Relaxed structures: amorphous SiO2/HfO2 with an oxide layer of 75% Cs and 25% Gd

Each slab has the added oxide between SiO2 below and HfO2 above. Learned potentials melted, quenched and relaxed it. DFT then relaxed only its middle, for up to 12 steps.

A slab (Cs6Gd2Hf24O102Si24), relaxed in r2SCAN:
158
Lattice="10.5 0 0 0 10.5 0 0 0 30" pbc="T T F"
O 2.559 4.74 5.145
O 5.259 4.156 5.215
O 4.433 6.752 5.159
O 10.474 4.151 5.482
Si 4.066 5.213 5.593
O 2.59 8.597 5.592
O 5.955 1.586 5.7
O 5.133 9.379 5.655
O 7.864 3.404 5.893
O 10.284 9.016 5.87
Si 4.122 8.143 5.998
Si 6.244 3.152 6.079
Si 1.242 4.993 6.097
O 0.971 6.608 6.128
O 7.634 10.082 6.156
Si 6.064 0.06 6.313
Si 1.165 8.214 6.299
Si 9.262 3.897 6.557
Si 8.955 9.348 6.795
O 3.843 5.244 7.192
O 9.126 5.378 7.199
O 8.441 7.936 7.369
O 5.896 3.523 7.625
O 1.379 4.453 7.648
O 4.256 7.725 7.596
O 5.434 0.229 7.813
O 9.848 2.943 7.771
O 1.408 8.662 7.832
O 6.817 6.023 7.973
Si 8.358 6.497 8.049
O 9.446 10.3 8.009
Si 3.867 6.323 8.386
Si 0.545 3.571 8.746
Si 6.134 4.733 8.686
O 7.381 0.935 9.244
O 2.507 6.678 9.209
Si 1.874 8.191 9.261
Si 8.708 0.02 9.436
Si 5.853 0.412 9.382
O 1.426 2.417 9.445
O 4.838 5.492 9.387
O 8.991 6.5 9.538
O 6.977 4.121 9.922
O 0.074 4.513 9.947
O 3.016 9.094 9.988
O 8.285 9.076 10.032
O 0.553 8.378 10.174
O 5.787 9.501 10.171
O 5.021 1.457 10.338
O 9.602 0.855 10.483
Si 9.73 5.654 10.699
Si 1.564 2 11.004
Si 7.006 8.847 11.069
O 1.53 0.391 11.177
Si 2.611 9.731 11.416
Si 7.405 4.026 11.502
O 2.995 2.451 11.606
O 8.672 5.029 11.714
O 0.224 6.46 11.732
O 6.693 7.454 11.694
Si 4.341 1.495 11.836
O 8.088 2.571 11.798
Si 0.417 8.068 11.763
Si 9.424 1.704 11.852
O 0.336 2.553 11.93
Cs 4.094 6.217 12.176
O 3.844 10.421 12.172
O 7.387 9.959 12.255
O 1.887 8.578 12.351
O 6.314 4.365 12.582
O 9.747 8.753 12.578
O 9.432 0.773 13.19
O 4.992 1.948 13.19
Si 8.662 9.808 13.267
Cs 8.147 6.442 14.382
Gd 5.501 3.65 14.541
Cs 5.333 8.985 14.602
O 8.285 9.323 14.701
Cs 1.983 0.928 14.769
O 5.139 5.732 15.052
O 1.922 6.507 16.095
O 6.463 2.592 16.198
O 3.834 3.471 16.37
O 4.562 0.361 16.747
Gd 3.905 5.717 16.784
O 1.923 9.472 16.934
Cs 8.332 0.325 16.975
Cs 0.179 4.177 17.246
Hf 4.974 2.171 17.348
Hf 1.491 7.619 17.591
O 4.121 7.931 17.68
O 10.06 7.551 17.901
O 7.279 7.752 18.111
Hf 3.45 9.905 18.095
O 2.839 1.381 18.702
O 2.166 6.003 18.711
O 5.285 5.602 18.756
O 5.773 1.864 19.135
Hf 5.637 7.602 19.104
Hf 8.773 7.479 19.386
O 2.191 8.874 19.503
O 9.368 2.247 19.628
O 9.274 5.534 19.613
O 4.91 9.467 19.616
O 7.612 9.916 19.781
O 9.964 9.033 20.34
Hf 2.44 2.198 20.424
O 3.686 3.869 20.446
Hf 5.895 0.49 20.481
Hf 9.135 0.468 20.546
O 1.015 3.789 20.584
Hf 5.562 4.923 20.612
Hf 2.251 5.453 20.56
O 6.901 6.82 20.627
Hf 9.208 3.943 20.695
O 7.275 4.01 20.831
O 0.757 0.826 21.086
O 4.037 6.419 21.135
Hf 1.282 9.017 21.108
O 4.002 1.216 21.215
O 0.869 6.936 21.187
O 7.537 1.368 21.301
O 2.271 5.2 22.768
O 5.772 5.2 22.768
O 9.273 5.2 22.767
O 2.272 10.449 22.769
O 5.771 10.45 22.769
O 9.274 10.449 22.77
O 2.272 2.475 22.961
O 5.772 2.475 22.964
O 9.27 2.475 22.961
O 2.271 7.727 22.96
O 5.772 7.726 22.963
O 9.271 7.726 22.961
Hf 0.521 6.611 23.25
Hf 4.021 6.611 23.25
Hf 0.52 1.36 23.251
Hf 4.021 1.36 23.252
Hf 7.521 1.361 23.253
Hf 7.521 6.611 23.25
Hf 2.272 3.946 24.351
Hf 5.772 3.947 24.351
Hf 9.272 3.947 24.351
Hf 2.272 9.196 24.352
Hf 5.773 9.197 24.353
Hf 9.273 9.196 24.353
O 0.521 5.241 24.724
O 4.021 5.241 24.724
O 7.524 5.24 24.724
O 0.522 10.491 24.727
O 4.022 10.49 24.727
O 7.521 10.489 24.726
O 0.521 2.799 24.774
O 4.022 2.799 24.777
O 7.521 2.799 24.779
O 0.522 8.048 24.776
O 4.021 8.049 24.776
O 7.522 8.048 24.778

A slab (Cs6Gd2Hf24O102Si24), relaxed in r2SCAN:
158
Lattice="10.5 0 0 0 10.5 0 0 0 30" pbc="T T F"
O 8.712 0.802 5.17
O 3.571 0.845 5.337
O 0.924 1.578 5.284
O 3.072 6.178 5.325
O 9.361 3.34 5.412
O 2.744 3.464 5.425
O 8.337 8.736 5.611
O 6.132 10.405 5.568
Si 9.87 1.815 5.749
O 0.664 5.128 5.733
O 8.807 6.131 5.821
O 4.128 8.732 5.795
Si 2.43 1.911 5.854
Si 7.721 10.218 5.913
Si 2.249 4.91 5.974
Si 4.583 10.281 6.095
Si 9.651 4.77 6.155
Si 3.612 7.319 6.382
Si 8.448 7.494 6.651
O 4.711 6.505 7.26
O 7.008 7.413 7.345
O 9.931 1.533 7.353
O 2.352 7.602 7.391
O 2.51 1.845 7.481
O 7.852 10.403 7.526
O 2.392 4.998 7.599
O 4.439 0.126 7.697
O 9.295 4.494 7.728
O 9.434 7.773 7.929
O 7.606 2.42 8.022
O 6.715 4.896 8.11
Si 6.062 6.389 8.12
Si 8.604 1.15 8.207
Si 2.115 6.365 8.43
Si 3.667 1.329 8.499
Si 7.96 3.932 8.48
O 4.771 2.489 8.875
O 0.616 6.255 9.011
Si 9.919 7.26 9.358
O 5.83 6.881 9.678
O 2.902 0.832 9.822
O 8.858 0.95 9.775
O 2.975 6.423 9.811
O 8.56 3.891 9.965
O 8.714 6.544 10.196
O 10.47 8.432 10.332
Si 5.348 2.092 10.373
O 5.451 0.49 10.477
O 6.828 2.464 10.907
Si 8.066 1.352 11.128
O 1.618 2.639 11.134
Si 5.638 7.35 11.23
Si 2.833 1.584 11.257
O 4.176 2.575 11.385
Si 2.841 6.396 11.428
Si 9.081 3.859 11.47
O 0.03 4.519 11.595
O 5.359 8.868 11.583
Si 8.415 6.452 11.803
O 7.578 10.499 11.827
O 4.384 6.572 11.933
Si 0.303 8.232 11.92
Si 5.906 10.346 11.947
O 9.067 2.309 12.029
O 1.784 7.487 12.014
O 2.481 4.983 12.139
O 6.971 7.069 12.117
Si 1.349 3.818 12.218
O 8.19 4.91 12.334
O 2.66 0.643 12.501
O 9.666 7.168 12.538
O 0.17 9.524 12.794
O 5.496 0.563 13.274
Gd 0.888 0.851 13.671
O 1.235 3.193 13.679
Cs 4.67 3.869 13.988
Cs 0.738 7.5 15.437
O 1.56 10.424 15.409
Cs 4.48 10.109 15.654
Cs 7.601 3.237 16.363
Cs 7.503 7.14 16.536
Cs 1.602 3.959 16.652
O 4.849 5.25 16.999
O 9.918 1.642 17.441
Gd 1.172 0.258 17.481
O 9.544 5.172 17.475
O 3.161 1.517 17.615
O 10.377 8.891 17.762
Hf 4.575 5.254 18.851
O 5.494 3.276 18.964
O 5.746 7.21 18.981
O 2.684 9.816 19.077
Hf 4.144 1.826 19.247
O 8.08 3.41 19.165
O 3.036 3.767 19.202
O 3.186 6.907 19.18
O 8.09 10.422 19.174
O 5.256 10.454 19.175
Hf 9.26 1.708 19.282
O 8.57 7.015 19.345
Hf 9.417 5.014 19.35
Hf 9.501 8.879 19.483
Hf 4.407 8.64 19.584
O 0.139 0.311 19.834
O 0.076 3.144 19.856
O 0.705 5.49 20.167
O 5.815 5.245 20.593
Hf 6.746 3.415 20.71
Hf 1.788 3.663 20.701
Hf 7.003 6.972 20.695
O 0.595 8.438 20.664
Hf 6.764 0.007 20.758
Hf 1.94 6.893 20.751
Hf 1.749 10.197 20.759
O 2.688 1.67 20.9
O 5.62 1.715 20.98
O 5.751 8.692 21.051
O 8.199 1.678 21.193
O 8.262 5.178 21.197
O 8.247 8.766 21.234
O 2.982 5.223 21.325
O 3.119 8.647 21.255
O 7.084 6.95 22.85
O 1.826 3.432 22.852
O 7.081 3.451 22.851
O 1.832 6.922 22.858
O 1.825 10.445 22.861
O 7.078 10.439 22.859
O 4.355 3.441 23.039
O 4.357 6.938 23.041
O 9.611 6.944 23.05
O 9.603 3.444 23.053
O 4.35 10.443 23.055
O 9.604 10.441 23.066
Hf 3.234 1.693 23.341
Hf 8.492 1.694 23.344
Hf 3.235 5.188 23.335
Hf 8.491 5.196 23.337
Hf 3.243 8.687 23.339
Hf 8.491 8.691 23.348
Hf 0.575 3.44 24.44
Hf 5.819 3.446 24.432
Hf 0.574 6.936 24.442
Hf 5.825 6.941 24.432
Hf 0.576 10.439 24.449
Hf 5.822 10.443 24.44
O 1.865 1.692 24.817
O 7.111 1.7 24.806
O 1.865 5.179 24.812
O 7.111 5.2 24.802
O 1.867 8.683 24.806
O 7.114 8.692 24.815
O 4.672 1.699 24.864
O 9.924 1.694 24.874
O 4.67 5.192 24.861
O 9.921 5.194 24.869
O 4.675 8.689 24.863
O 9.926 8.686 24.879

A slab (Cs6Gd2Hf24O102Si24), relaxed in r2SCAN:
158
Lattice="10.5 0 0 0 10.5 0 0 0 30" pbc="T T F"
O 4.519 5.859 5.097
O 6.736 7.377 5.236
O 4.384 8.617 5.199
O 4.951 3.143 5.432
O 5.227 0.574 5.634
O 8.844 5.83 5.575
Si 5.155 7.275 5.62
O 8.979 3.137 5.773
O 2.621 10.382 5.886
O 0.638 4.596 6.031
Si 4.517 4.554 6.088
Si 4.161 9.939 6.106
Si 8.043 7.101 6.171
O 9.036 8.365 6.233
O 8.569 0.456 6.28
O 1.422 2.11 6.341
Si 9.541 4.578 6.29
Si 5.426 1.963 6.449
Si 8.461 1.982 6.795
O 3.075 4.313 6.782
Si 1.598 0.597 6.922
Si 1.624 3.633 6.895
O 6.899 2.22 7.014
Si 9.264 9.726 7.07
O 0.322 10.137 7.114
O 5.689 4.797 7.195
O 5.017 7.252 7.247
O 7.51 6.721 7.669
O 4.37 9.854 7.745
O 4.508 1.939 7.803
O 9.303 4.631 7.924
Si 6.006 6.187 7.968
O 9.339 2.092 8.177
O 2.257 0.732 8.4
O 1.1 3.578 8.448
O 8.564 9.489 8.537
Si 3.866 0.668 8.586
Si 10.008 3.449 8.809
O 5.495 6.155 9.528
Cs 6.752 3.113 9.985
O 4.396 0.644 10.076
Si 8.724 9.512 10.205
O 9.757 3.314 10.356
O 4.766 8.588 10.505
O 7.881 0.274 10.678
O 8.019 8.116 10.654
Cs 3.128 3.651 10.765
Si 4.951 7.02 10.874
O 10.279 9.481 10.898
O 2.411 9.826 10.905
Si 4.016 9.894 11.091
O 3.457 6.534 11.353
O 0.764 5.906 11.922
Si 1.119 9.512 11.865
Si 9.82 2.982 11.995
O 6.144 6.865 11.966
O 5.57 2.162 12.189
O 0.896 2.685 12.245
Si 7.573 7.721 12.179
O 9.203 4.359 12.545
Si 2.182 6.587 12.51
O 8.952 1.824 12.624
O 1.623 8.145 12.614
O 4.524 10.299 12.552
Gd 7.216 0.561 12.745
O 8.751 6.8 12.782
O 1.052 0.179 13.013
Si 9.956 5.743 12.954
O 7.424 8.973 13.147
Si 4.632 1.351 13.224
O 3.115 1.889 13.204
Si 1.499 1.711 13.444
O 2.712 5.709 13.71
O 5.513 1.199 14.537
O 10.438 5.657 14.473
O 1.201 2.307 14.876
Cs 5.932 4.51 15.188
Gd 1.535 4.728 15.577
Cs 9.108 1.81 16.521
O 2.273 6.534 16.547
Cs 3.509 1.005 16.786
Cs 8.941 6.629 16.806
O 0.76 3.987 17.443
O 7.549 4.067 17.417
O 3.829 8.249 17.928
Si 2.752 7.03 17.967
O 3.123 5.704 18.927
O 1.656 7.619 19.068
O 6.035 10.457 19.229
O 9.36 2.631 19.276
O 5.737 2.698 19.321
Hf 7.578 4.019 19.315
O 5.814 5.206 19.324
O 9.374 5.182 19.261
O 2.351 10.275 19.331
O 9.417 10.432 19.279
O 2.492 2.843 19.406
Hf 0.468 3.869 19.37
O 9.345 7.963 19.409
O 6.093 7.987 19.458
Hf 4.397 9.255 19.568
Hf 4.212 4.02 19.799
Hf 0.568 9.273 19.792
Hf 7.703 9.257 19.822
Hf 2.403 1.336 20.84
Hf 5.94 1.387 20.835
O 0.821 5.392 20.789
Hf 5.945 6.522 20.849
Hf 9.418 6.488 20.811
Hf 9.387 1.388 20.865
Hf 2.398 6.579 20.857
O 4.191 0.267 20.975
O 7.657 5.478 20.985
O 4.048 7.993 21.127
O 0.641 0.204 21.17
O 7.668 0.182 21.18
O 0.617 2.681 21.247
O 7.635 2.694 21.247
O 4.1 5.418 21.248
O 0.693 7.952 21.334
O 4.18 2.718 21.369
O 7.705 7.949 21.37
O 2.41 6.802 22.947
O 9.402 6.798 22.948
O 2.413 1.546 22.971
O 5.905 1.543 22.973
O 9.4 1.543 22.973
O 5.903 6.797 22.951
O 2.412 9.329 23.145
O 5.915 9.326 23.148
O 9.41 9.327 23.146
O 2.41 4.072 23.157
O 5.905 4.07 23.167
O 9.406 4.069 23.162
Hf 0.66 8.212 23.425
Hf 4.162 8.209 23.427
Hf 7.66 8.209 23.429
Hf 0.658 2.957 23.454
Hf 4.157 2.954 23.459
Hf 7.655 2.956 23.46
Hf 2.413 0.288 24.549
Hf 2.409 5.55 24.535
Hf 5.905 5.55 24.543
Hf 9.407 5.55 24.538
Hf 5.912 0.288 24.552
Hf 9.41 0.287 24.551
O 0.659 1.583 24.924
O 4.159 1.582 24.933
O 7.655 1.584 24.934
O 0.657 6.842 24.897
O 4.155 6.842 24.904
O 7.655 6.842 24.905
O 0.659 4.402 24.972
O 4.154 4.4 24.979
O 7.657 4.402 24.977
O 0.662 9.639 24.963
O 4.163 9.638 24.963
O 7.664 9.639 24.968

A slab (Cs6Gd2Hf24O102Si24), relaxed in r2SCAN:
158
Lattice="10.5 0 0 0 10.5 0 0 0 30" pbc="T T F"
O 7.79 6.24 5.215
O 10.41 6.859 5.205
O 4.939 6.402 5.267
O 6.233 4.165 5.44
O 9.533 4.225 5.545
O 2.525 7.428 5.59
O 0.733 9.463 5.576
O 2.498 0.951 5.755
O 7.831 2.153 5.837
Si 6.339 5.727 5.77
Si 9.263 5.832 5.798
O 10.414 1.648 5.862
Si 0.988 7.881 5.925
O 5.089 1.95 5.999
Si 1.001 0.464 6.203
Si 6.422 2.822 6.308
Si 9.294 2.764 6.271
Si 3.802 6.824 6.382
Si 3.625 1.691 6.667
O 2.949 3.075 7.153
O 4.55 7.909 7.347
O 3.467 5.588 7.415
O 6.349 5.993 7.377
O 9.305 6.053 7.422
O 0.857 7.606 7.528
O 0.977 0.293 7.809
O 1.061 4.887 7.765
O 3.947 0.714 7.9
O 9.174 3.035 7.894
O 6.599 3.22 7.894
O 7.126 8.416 7.852
Si 2.572 4.368 8.028
Si 5.906 7.375 8.082
Si 0.24 6.236 8.158
O 9.079 9.995 8.54
O 6.504 0.295 8.645
Si 7.905 3.385 8.872
Si 7.565 9.588 8.871
Si 0.09 0.015 9.108
Si 4.838 0.139 9.107
O 3.777 9.368 9.405
O 2.901 3.912 9.541
O 7.704 4.858 9.629
O 5.519 7.259 9.625
O 0.286 6.508 9.713
O 0.059 1.411 9.95
O 1.003 9.475 9.984
O 7.899 2.402 10.191
O 7.404 8.908 10.381
Si 2.541 9.111 10.442
O 5.031 0.624 10.635
O 10.38 4.118 10.575
O 2.592 7.558 10.887
Si 6.194 7.92 10.93
Si 10.444 5.679 11.036
Si 0.232 2.583 11.056
Si 3.098 3.612 11.149
Si 7.658 5.4 11.169
O 9.011 6.22 11.483
O 1.74 2.748 11.607
O 3.134 5.113 11.75
O 6.628 6.546 11.685
Si 7.996 2.541 11.838
O 4.326 2.858 11.773
O 2.929 9.995 11.763
O 5.281 8.794 11.911
Si 4.544 10.295 11.97
Si 2.473 6.52 12.115
O 9.602 2.266 12.195
O 7.697 4.146 12.19
O 0.886 6.115 12.26
O 7.047 1.758 12.805
O 4.811 0.465 13.361
O 3.043 7.027 13.52
Hf 5.177 2.524 13.648
Cs 8.706 8.377 13.603
O 5.324 4.621 13.677
Hf 4.522 6.158 14.622
Cs 1.262 3.997 14.768
O 6.35 6.861 14.828
Gd 7.415 4.845 14.883
O 3.755 2.373 15.001
O 9.413 5.636 15.059
Cs 2.806 9.875 15.234
O 6.319 2.856 15.376
O 4.151 4.843 16.053
O 4.332 7.323 16.404
Cs 7.7 0.552 16.544
O 8.103 8.213 16.456
Hf 4.714 2.885 16.75
Hf 6.376 7.442 16.898
O 7.391 5.676 16.97
Gd 9.619 6.556 17.041
O 4.766 0.963 17.328
O 1.615 6.535 17.413
Hf 3.469 5.898 17.779
O 6.151 3.417 18.076
O 3.252 3.831 18.175
O 2.558 9.457 18.185
O 9.262 4.616 18.343
O 5.946 8.967 18.322
O 10.184 8.437 18.356
O 5.678 6.37 18.72
Hf 4.19 10.251 18.815
Hf 7.119 4.89 18.868
Hf 1.653 7.927 19.117
Cs 0.272 1.027 19.426
O 3.248 6.864 19.466
O 3.403 1.306 19.734
O 8.009 6.742 19.73
O 0.267 6.517 20.027
Cs 6.86 1.424 20.059
Hf 3.02 3.172 20.124
Hf 6.177 7.969 20.111
Hf 9.888 4.802 20.188
Hf 9.476 8.124 20.189
O 1.046 3.795 20.523
O 8.004 4.142 20.594
O 0.806 9.083 20.616
O 7.808 9.193 20.597
O 4.718 9.279 20.57
O 4.576 4.032 20.688
O 2.725 2.653 22.288
O 6.223 2.651 22.288
O 9.724 2.652 22.289
O 2.722 7.902 22.29
O 6.224 7.902 22.291
O 9.724 7.902 22.291
O 2.727 5.178 22.481
O 6.223 5.177 22.485
O 9.725 5.175 22.488
O 2.725 10.427 22.484
O 6.226 10.427 22.484
O 9.723 10.426 22.489
Hf 0.976 4.063 22.772
Hf 4.475 4.063 22.773
Hf 7.973 4.064 22.773
Hf 0.975 9.313 22.776
Hf 4.474 9.314 22.773
Hf 7.974 9.313 22.778
Hf 2.726 1.399 23.871
Hf 6.225 1.398 23.872
Hf 9.724 1.398 23.873
Hf 2.726 6.647 23.872
Hf 6.224 6.648 23.874
Hf 9.725 6.648 23.874
O 0.975 2.689 24.242
O 4.474 2.691 24.244
O 7.97 2.69 24.244
O 0.975 7.938 24.246
O 4.471 7.941 24.243
O 7.974 7.94 24.249
O 0.975 0.25 24.299
O 4.476 0.251 24.298
O 7.973 0.251 24.303
O 0.977 5.498 24.297
O 4.475 5.5 24.3
O 7.973 5.501 24.298

A slab (Cs6Gd2Hf24O102Si24), relaxed in r2SCAN:
158
Lattice="10.5 0 0 0 10.5 0 0 0 30" pbc="T T F"
O 8.519 3.264 5.241
O 7.074 5.351 5.17
O 4.987 6.878 5.33
O 9.658 9.838 5.362
O 0.181 1.954 5.51
O 0.359 4.674 5.522
O 10.15 7.222 5.533
O 5.812 2.971 5.608
O 3.707 4.437 5.645
O 2.232 6.563 5.6
O 7.643 7.976 5.611
Si 7.146 3.866 5.839
Si 6.57 6.749 5.821
Si 9.993 3.36 5.933
Si 3.713 6.039 5.993
Si 9.18 8.419 6.037
Si 0.732 6.16 6.102
Si 0.029 0.477 6.161
O 3.584 1.677 6.253
Si 4.358 3.107 6.342
O 1.559 10.446 6.37
Si 2.772 0.63 7.212
O 6.54 6.491 7.409
O 9.819 3.483 7.544
O 7.267 3.893 7.463
O 9.779 0.637 7.606
O 3.912 6.239 7.597
O 0.684 6.24 7.732
O 9.44 8.628 7.656
O 3.672 9.899 7.813
O 4.418 3.445 7.912
O 2.139 1.494 8.44
Si 8.556 4.02 8.418
Si 5.299 6.483 8.421
O 8.817 5.601 8.741
Si 9.726 9.904 8.682
Si 10.322 6.17 9.088
O 5.261 7.983 9.056
Si 4.273 9.268 9.169
Si 4.493 3.878 9.463
O 5.462 5.241 9.479
O 0.617 10.141 9.557
O 8.479 9.952 9.735
Si 1.445 1.046 9.834
O 8.444 3.113 9.766
O 5.012 10.497 9.918
O 10.335 7.572 9.953
O 0.422 5.088 10.136
O 3.035 8.778 10.078
O 3.13 4.318 10.202
O 5.003 2.57 10.3
O 0.345 2.075 10.405
Si 4.383 1.179 10.848
O 2.73 1.037 10.866
Si 9.38 2.501 10.961
Si 8.316 10.106 11.361
O 3.246 6.585 11.475
Si 10.495 7.884 11.562
Si 3.024 8.154 11.568
O 8.672 1.193 11.663
Si 0.238 4.95 11.749
Si 3.174 4.962 11.737
O 9.655 3.742 12.013
O 9.405 9.021 11.995
O 6.869 9.656 11.979
Cs 6.724 6.222 12.06
O 1.469 8.398 12.073
O 10.161 6.422 12.277
O 4.887 0.857 12.369
O 1.682 4.653 12.384
O 4.246 8.823 12.454
O 4.403 4.536 12.594
Si 5.476 9.893 12.876
Cs 1.844 0.497 14.113
O 5.79 9.833 14.435
Cs 5.69 2.969 14.456
Cs 9.273 7.812 15.354
O 1.996 3.309 15.844
Cs 3.456 6.638 15.971
O 4.121 0.954 16.154
O 1.082 2.18 16.297
O 0.101 10.285 16.495
Hf 5.758 10.308 16.502
Gd 9.187 1.452 16.599
O 6.895 1.468 16.736
O 8.638 3.55 16.873
O 1.095 7.797 17.023
O 7.495 9.338 17.116
Hf 2.954 2.139 17.185
O 4.525 3.51 17.344
O 4.505 9.01 17.407
Cs 0.339 4.953 17.77
Gd 6.878 3.447 17.962
Hf 0.74 9.281 18.067
O 2.435 0.498 18.602
O 9.262 0.625 18.736
O 2.792 5.898 18.796
O 5.838 5.378 18.863
O 5.892 0.079 18.968
O 2.49 3.041 18.978
Hf 7.878 9.6 19.016
Hf 4.031 4.38 19.127
O 9.65 8.428 19.11
Hf 3.951 9.553 19.212
O 2.129 8.637 19.569
O 7.582 2.555 19.911
O 7.36 7.959 20.05
O 4.782 2.886 20.231
O 4.475 7.953 20.278
Hf 2.082 1.625 20.417
O 0.432 2.805 20.43
Hf 2.527 6.903 20.427
Hf 5.965 1.405 20.535
Hf 9.383 1.648 20.491
Hf 5.974 6.565 20.451
Hf 9.246 6.961 20.508
O 0.61 6.183 20.783
O 0.602 0.335 20.934
O 4.049 0.36 20.902
O 7.732 0.194 20.956
O 4.13 5.509 20.984
O 7.756 5.627 20.985
O 2.396 1.511 22.589
O 5.901 1.508 22.588
O 9.399 1.51 22.592
O 2.396 6.762 22.59
O 5.901 6.758 22.586
O 9.402 6.759 22.586
O 2.399 4.232 22.785
O 5.899 4.23 22.779
O 9.4 4.231 22.788
O 2.398 9.483 22.788
O 5.9 9.48 22.782
O 9.398 9.482 22.782
Hf 0.647 0.097 23.074
Hf 4.15 0.095 23.071
Hf 7.649 0.097 23.073
Hf 0.65 5.347 23.074
Hf 4.149 5.346 23.07
Hf 7.65 5.345 23.069
Hf 2.399 2.759 24.174
Hf 5.899 2.76 24.172
Hf 9.398 2.759 24.178
Hf 2.398 8.01 24.176
Hf 5.9 8.008 24.172
Hf 9.398 8.009 24.172
O 0.649 1.465 24.549
O 4.148 1.463 24.543
O 7.649 1.465 24.548
O 0.647 6.714 24.549
O 4.151 6.712 24.544
O 7.65 6.714 24.542
O 0.649 3.908 24.602
O 4.15 3.905 24.597
O 7.645 3.907 24.599
O 0.646 9.157 24.6
O 4.15 9.154 24.598
O 7.648 9.156 24.599

A slab (Cs6Gd2Hf24O102Si24), relaxed in r2SCAN:
158
Lattice="10.5 0 0 0 10.5 0 0 0 30" pbc="T T F"
O 1.726 0.815 5.188
O 8.563 4.352 5.242
O 8.873 7.211 5.322
O 9.904 9.843 5.31
O 4.494 1.259 5.387
O 7.326 1.817 5.512
O 9.898 2.016 5.547
O 2.766 3.223 5.57
O 5.592 3.574 5.794
Si 0.227 0.651 5.851
Si 2.967 1.622 5.881
Si 8.563 2.838 5.928
Si 8.208 5.837 5.898
O 6.58 5.995 5.851
Si 5.797 2.002 6.055
O 1.761 5.754 6.074
Si 9.53 8.482 6.137
Si 2.728 4.519 6.523
Si 5.654 4.928 6.659
O 0.451 7.987 6.691
O 4.114 5.325 6.785
Si 1.43 6.865 7.225
O 8.553 8.902 7.35
O 0.432 0.506 7.466
O 2.876 1.287 7.475
O 8.455 3.114 7.542
O 8.64 5.703 7.469
O 5.712 1.647 7.626
O 2.188 3.916 7.939
O 2.737 7.598 7.856
O 6.353 4.644 8.105
Si 7.969 4.474 8.316
Si 1.719 0.686 8.45
O 0.811 6.047 8.477
Si 8.082 9.222 8.848
O 6.681 10.021 8.768
Si 5.973 0.935 9.043
O 2.219 9.775 9.077
Si 1.444 4.74 9.171
Si 2.829 8.31 9.312
O 7.931 7.802 9.588
O 9.132 10.122 9.722
O 1.448 1.616 9.753
O 4.393 8.144 9.803
O 4.61 0.627 9.878
O 8.222 4.376 9.881
O 6.877 1.858 10.012
O 0.188 4.259 10.061
O 2.666 5.196 10.159
O 1.956 7.634 10.549
Cs 5.29 4.376 10.878
Si 9.374 4.656 11.027
Si 8.065 7.515 11.177
Si 4.939 7.948 11.345
Si 1.482 1.376 11.385
O 8.915 6.184 11.427
Si 2.483 6.31 11.363
Si 9.257 10.248 11.351
Si 4.431 0.411 11.496
O 6.465 7.404 11.601
O 0.197 0.405 11.728
Si 7.045 1.856 11.674
O 2.87 0.632 11.802
O 8.891 8.732 11.896
O 8.078 0.637 12.001
O 3.942 6.796 11.971
O 4.819 9.411 12.008
O 1.573 2.8 12.128
O 5.509 1.409 12.194
O 7.449 3.253 12.22
O 9.917 4.121 12.452
O 1.631 5.54 12.475
Si 0.974 4.074 13.008
O 1.128 3.925 14.549
Cs 8.651 3.443 15.171
O 1.046 9.764 15.65
Cs 4.804 3.039 15.74
Cs 8.72 9.852 15.679
Cs 1.294 7.034 16.07
Cs 6.508 6.425 16.451
O 10.372 1.781 16.794
O 9.544 5.281 16.925
O 2.727 1.801 17.035
Gd 1.349 3.678 16.982
O 3.246 5.011 17.022
Hf 1.255 0.383 17.12
O 5.018 3.394 18.64
O 10.427 10.228 18.612
O 7.796 3.655 18.707
O 5.079 7.073 18.708
O 10.475 3.634 18.763
O 7.838 7.086 18.807
O 10.359 7.151 18.823
O 2.492 10.303 18.775
O 7.819 10.295 18.773
O 4.988 10.465 18.776
Gd 9.154 1.781 18.927
Hf 9.211 5.308 18.882
O 2.592 7.083 18.89
O 2.519 3.489 19.004
Hf 3.778 5.254 18.973
Hf 3.85 1.743 19.115
Hf 3.94 8.713 19.293
Hf 9.143 8.71 19.338
Hf 6.491 0.031 20.328
Hf 6.5 3.511 20.263
Hf 6.494 6.926 20.349
Hf 1.157 3.562 20.444
O 5.343 5.22 20.386
Hf 1.221 6.997 20.381
Hf 1.236 10.461 20.425
O 0.198 1.698 20.479
O 5.361 1.757 20.496
O 0.073 5.307 20.543
O 5.393 8.732 20.638
O 2.702 1.606 20.791
O 7.832 1.735 20.776
O 2.611 5.282 20.787
O 7.848 5.277 20.78
O 0.096 8.785 20.753
O 7.877 8.724 20.874
O 2.658 8.774 20.856
O 1.491 3.489 22.472
O 6.74 3.489 22.479
O 1.489 6.99 22.474
O 6.738 6.992 22.479
O 1.488 10.489 22.474
O 6.737 10.49 22.479
O 4.019 3.49 22.672
O 9.268 3.491 22.676
O 4.017 6.99 22.673
O 9.266 6.993 22.677
O 4.016 10.49 22.673
O 9.265 10.491 22.676
Hf 2.905 1.74 22.956
Hf 8.154 1.741 22.964
Hf 2.906 5.238 22.957
Hf 8.156 5.241 22.963
Hf 2.904 8.74 22.957
Hf 8.152 8.741 22.966
Hf 0.243 3.49 24.06
Hf 5.491 3.489 24.063
Hf 0.242 6.99 24.06
Hf 5.489 6.989 24.063
Hf 0.241 10.49 24.06
Hf 5.488 10.489 24.064
O 1.536 1.741 24.428
O 6.785 1.739 24.436
O 1.537 5.238 24.428
O 6.786 5.239 24.433
O 1.536 8.74 24.431
O 6.784 8.74 24.438
O 4.344 1.741 24.486
O 9.596 1.741 24.489
O 4.345 5.24 24.487
O 9.598 5.243 24.488
O 4.344 8.74 24.485
O 9.597 8.742 24.489
